Relaxed crystal structures

Mg2Ga2Se2S3 (P-3m1), relaxed in r2SCAN+rVV10:
{"group": "P-3m1", "cell": {"a": 3.776, "c": 15.535}, "sites": [["Mg", "2d", "1/3", "2/3", 0.0965], ["Ga", "2d", "1/3", "2/3", 0.6788], ["Se", "2d", "1/3", "2/3", 0.3934], ["S", "1a", 0, 0, 0], ["S", "2d", "1/3", "2/3", 0.8193]]}

GaPSeS3 (P21/c), relaxed in r2SCAN+rVV10:
{"group": "P2_1/c", "cell": {"a": 7.907, "b": 8.023, "c": 11.838, "beta": 129.97}, "sites": [["Ga", "4e", 0.8866, 0.0407, 0.1259], ["P", "4e", 0.1449, 0.7603, 0.1461], ["Se", "4e", 0.2761, 0.9886, 0.2833], ["S", "4e", 0.8078, 0.7785, 1.0227], ["S", "4e", 0.7593, 0.2704, 0.9784], ["S", "4e", 0.2731, 0.5436, 0.2678]]}

GaPSeS3 (P1), relaxed in r2SCAN+rVV10:
{"group": "P1", "cell": {"a": 5.602, "b": 5.513, "c": 6.004, "alpha": 62.66, "beta": 60.94, "gamma": 89.77}, "sites": [["Ga", "1a", 0, 0, 0], ["P", "1a", 0.2563, 0.7429, 0.5061], ["Se", "1a", 0.1595, 0.1228, 0.2505], ["S", "1a", 0.5975, 0.6369, 0.2607], ["S", "1a", 0.3572, 0.8448, 0.7452], ["S", "1a", 0.9046, 0.4078, 0.7447]]}

GaPSeS3 (P21/c), relaxed in r2SCAN+rVV10:
{"group": "P2_1/c", "cell": {"a": 8.225, "b": 7.968, "c": 11.836, "beta": 132.15}, "sites": [["Ga", "4e", 0.8722, 0.036, 0.112], ["P", "4e", 0.1361, 0.7563, 0.1455], ["S", "4e", 0.2397, 0.9747, 0.2696], ["Se", "4e", 0.7738, 0.7623, 0.9972], ["S", "4e", 0.7569, 0.2728, 0.9685], ["S", "4e", 0.274, 0.5433, 0.2785]]}

GaPSeS3 (P21/c), relaxed in r2SCAN+rVV10:
{"group": "P2_1/c", "cell": {"a": 7.613, "b": 7.808, "c": 12.177, "beta": 127.19}, "sites": [["Ga", "4e", 0.8778, 0.0352, 0.1251], ["P", "4e", 0.1409, 0.7541, 0.1426], ["S", "4e", 0.2489, 0.9773, 0.2549], ["S", "4e", 0.8026, 0.767, 1.027], ["Se", "4e", 0.7413, 0.2848, 0.984], ["S", "4e", 0.2764, 0.5371, 0.2618]]}

Ga3P3Se2S10 (P1), relaxed in r2SCAN+rVV10:
{"group": "P1", "cell": {"a": 9.853, "b": 5.525, "c": 8.91, "alpha": 89.62, "beta": 62.56, "gamma": 73.56}, "sites": [["Ga", "1a", 0, 0, 0], ["Ga", "1a", 0.3389, 0.3286, 0.3378], ["Ga", "1a", 0.6719, 0.6693, 0.6725], ["P", "1a", 0.3426, 0.8267, 0.0888], ["P", "1a", 0.6703, 0.1553, 0.416], ["P", "1a", 0.0017, 0.5004, 0.7533], ["Se", "1a", 0.1923, 0.1526, 0.0316], ["Se", "1a", 0.838, 0.2994, 0.4601], ["S", "1a", 0.5253, 0.4611, 0.3707], ["S", "1a", 0.858, 0.8051, 0.706], ["S", "1a", 0.8157, 0.8571, 0.2198], ["S", "1a", 0.1494, 0.1978, 0.56], ["S", "1a", 0.4889, 0.527, 0.8946], ["S", "1a", 0.1535, 0.6431, 0.7972], ["S", "1a", 0.4924, 0.971, 0.1355], ["S", "1a", 0.8477, 0.3559, 0.9487], ["S", "1a", 0.1878, 0.6865, 0.2868], ["S", "1a", 0.5175, 0.0167, 0.6169]]}

Ga4P4Se3S13 (P1), relaxed in r2SCAN+rVV10:
{"group": "P1", "cell": {"a": 7.766, "b": 7.844, "c": 12.029, "alpha": 89.6, "beta": 128.7, "gamma": 90.29}, "sites": [["Ga", "1a", 0.8779, 0.0321, 0.1222], ["Ga", "1a", 0.1274, 0.5341, 0.3838], ["Ga", "1a", 0.1237, 0.9666, 0.8807], ["Ga", "1a", 0.8834, 0.4648, 0.6293], ["P", "1a", 0.1431, 0.7526, 0.1485], ["P", "1a", 0.8631, 0.261, 0.3668], ["P", "1a", 0.8615, 0.2418, 0.8616], ["P", "1a", 0.1456, 0.7456, 0.6508], ["Se", "1a", 0.2589, 0.7144, 0.0224], ["Se", "1a", 0.2628, 0.7844, 0.5253], ["Se", "1a", 0.7103, 0.0279, 0.235], ["S", "1a", 0.2507, 0.9753, 0.2633], ["S", "1a", 0.7558, 0.4796, 0.2463], ["S", "1a", 0.7529, 0.0228, 0.7433], ["S", "1a", 0.2548, 0.5225, 0.7673], ["S", "1a", 0.8049, 0.7639, 0.0244], ["S", "1a", 0.2012, 0.2686, 0.4873], ["S", "1a", 0.1998, 0.2313, 0.9833], ["S", "1a", 0.8074, 0.7328, 0.5297], ["S", "1a", 0.7569, 0.2316, 0.4861], ["S", "1a", 0.7552, 0.2689, 0.9807], ["S", "1a", 0.2781, 0.5349, 0.2709], ["S", "1a", 0.7254, 0.4589, 0.7379], ["S", "1a", 0.2786, 0.9643, 0.7703]]}

Ga4P4Se3S13 (P1), relaxed in r2SCAN+rVV10:
{"group": "P1", "cell": {"a": 8.378, "b": 7.844, "c": 12.067, "alpha": 89.53, "beta": 133.51, "gamma": 90.23}, "sites": [["Ga", "1a", 0.8779, 0.0321, 0.1222], ["Ga", "1a", 0.1274, 0.5382, 0.3959], ["Ga", "1a", 0.1257, 0.9639, 0.8996], ["Ga", "1a", 0.8778, 0.4675, 0.6205], ["P", "1a", 0.1398, 0.7566, 0.1587], ["P", "1a", 0.8657, 0.2638, 0.3637], ["P", "1a", 0.8629, 0.2443, 0.8541], ["P", "1a", 0.1417, 0.7452, 0.6651], ["S", "1a", 0.2445, 0.7259, 0.0476], ["Se", "1a", 0.2633, 0.7854, 0.5517], ["Se", "1a", 0.7179, 0.0271, 0.2272], ["S", "1a", 0.2499, 0.9769, 0.2832], ["S", "1a", 0.756, 0.483, 0.2349], ["S", "1a", 0.7559, 0.0232, 0.7308], ["S", "1a", 0.2478, 0.5228, 0.7893], ["S", "1a", 0.8033, 0.7667, 0.0154], ["S", "1a", 0.2021, 0.2719, 0.5044], ["S", "1a", 0.2008, 0.2322, 1.0002], ["S", "1a", 0.8037, 0.736, 0.5179], ["S", "1a", 0.7593, 0.2328, 0.4738], ["Se", "1a", 0.7447, 0.2832, 0.969], ["S", "1a", 0.2752, 0.5389, 0.2918], ["S", "1a", 0.7259, 0.4611, 0.7202], ["S", "1a", 0.277, 0.9599, 0.7988]]}

Ga4P4Se3S13 (P1), relaxed in HSE06+D3:
{"group": "P1", "cell": {"a": 7.629, "b": 7.716, "c": 11.904, "alpha": 89.94, "beta": 128.87, "gamma": 90.26}, "sites": [["Ga", "1a", 0.8779, 0.0321, 0.1222], ["Ga", "1a", 0.131, 0.5375, 0.3829], ["Ga", "1a", 0.1248, 0.9706, 0.8722], ["Ga", "1a", 0.882, 0.4739, 0.6221], ["P", "1a", 0.149, 0.7554, 0.1452], ["P", "1a", 0.863, 0.2588, 0.3652], ["P", "1a", 0.8583, 0.2501, 0.8532], ["P", "1a", 0.1478, 0.7536, 0.6394], ["Se", "1a", 0.2651, 0.716, 0.0176], ["S", "1a", 0.2571, 0.7801, 0.5211], ["Se", "1a", 0.7084, 0.0209, 0.2357], ["S", "1a", 0.2569, 0.9793, 0.263], ["S", "1a", 0.7536, 0.48, 0.2441], ["S", "1a", 0.7476, 0.0266, 0.7345], ["S", "1a", 0.2588, 0.5315, 0.7595], ["S", "1a", 0.8056, 0.7642, 0.0174], ["S", "1a", 0.2061, 0.269, 0.4858], ["S", "1a", 0.2018, 0.2385, 0.9777], ["S", "1a", 0.8048, 0.7416, 0.5186], ["S", "1a", 0.755, 0.2322, 0.4842], ["Se", "1a", 0.7426, 0.2882, 0.9806], ["S", "1a", 0.2858, 0.5372, 0.2705], ["S", "1a", 0.7226, 0.4707, 0.731], ["S", "1a", 0.2833, 0.9745, 0.7611]]}

Ga4P4Se3S13 (P1), relaxed in r2SCAN+rVV10:
{"group": "P1", "cell": {"a": 11.142, "b": 5.506, "c": 8.914, "alpha": 90.1, "beta": 89, "gamma": 89.84}, "sites": [["Ga", "1a", 0, 0, 0], ["Ga", "1a", 0.5027, -0.0011, 0.0051], ["Ga", "1a", 0.2507, 0.4993, 0.5033], ["Ga", "1a", 0.7568, 0.4958, 0.5076], ["P", "1a", 0.2555, -0.0048, 0.2558], ["P", "1a", 0.7592, -0.0043, 0.2604], ["P", "1a", 0.5078, 0.4962, 0.7574], ["P", "1a", 0.0019, 0.4952, 0.752], ["Se", "1a", 0.1441, 0.2481, 0.1254], ["Se", "1a", 0.6443, 0.2481, 0.1343], ["Se", "1a", 0.3941, 0.7483, 0.6294], ["S", "1a", 0.8949, 0.7255, 0.632], ["S", "1a", 0.8662, 0.7667, 0.1347], ["S", "1a", 0.3656, 0.7654, 0.1344], ["S", "1a", 0.1127, 0.2665, 0.6313], ["S", "1a", 0.6173, 0.2664, 0.6355], ["S", "1a", 0.1135, 0.7166, 0.8717], ["S", "1a", 0.619, 0.7181, 0.8777], ["S", "1a", 0.3664, 0.2168, 0.3767], ["S", "1a", 0.872, 0.215, 0.3797], ["S", "1a", 0.8863, 0.2771, 0.8719], ["S", "1a", 0.391, 0.2801, 0.8765], ["S", "1a", 0.1385, 0.779, 0.3746], ["S", "1a", 0.6445, 0.779, 0.3824]]}

Ga4P4Se3S13 (P1), relaxed in r2SCAN+rVV10:
{"group": "P1", "cell": {"a": 8.22, "b": 7.93, "c": 11.835, "alpha": 89.88, "beta": 132.32, "gamma": 90.04}, "sites": [["Ga", "1a", 0.8722, 0.036, 0.112], ["Ga", "1a", 0.128, 0.5349, 0.3879], ["Ga", "1a", 0.1255, 0.9624, 0.8873], ["Ga", "1a", 0.8751, 0.4643, 0.6129], ["P", "1a", 0.1382, 0.7552, 0.1472], ["P", "1a", 0.8615, 0.2559, 0.3532], ["P", "1a", 0.8622, 0.2443, 0.8528], ["P", "1a", 0.1338, 0.7396, 0.6452], ["Se", "1a", 0.7744, 0.7611, 0.9974], ["Se", "1a", 0.2249, 0.2602, 0.5035], ["Se", "1a", 0.2255, 0.2372, 0.0021], ["S", "1a", 0.7971, 0.7289, 0.5073], ["S", "1a", 0.2412, 0.9746, 0.2711], ["S", "1a", 0.7588, 0.4754, 0.2288], ["S", "1a", 0.7567, 0.0247, 0.7291], ["S", "1a", 0.2442, 0.5219, 0.7727], ["S", "1a", 0.7558, 0.274, 0.967], ["S", "1a", 0.2394, 0.7724, 0.5307], ["S", "1a", 0.2445, 0.7257, 0.0329], ["S", "1a", 0.7523, 0.229, 0.466], ["S", "1a", 0.2778, 0.5418, 0.2813], ["S", "1a", 0.7238, 0.0421, 0.2201], ["S", "1a", 0.7242, 0.4588, 0.719], ["S", "1a", 0.2675, 0.9555, 0.7753]]}
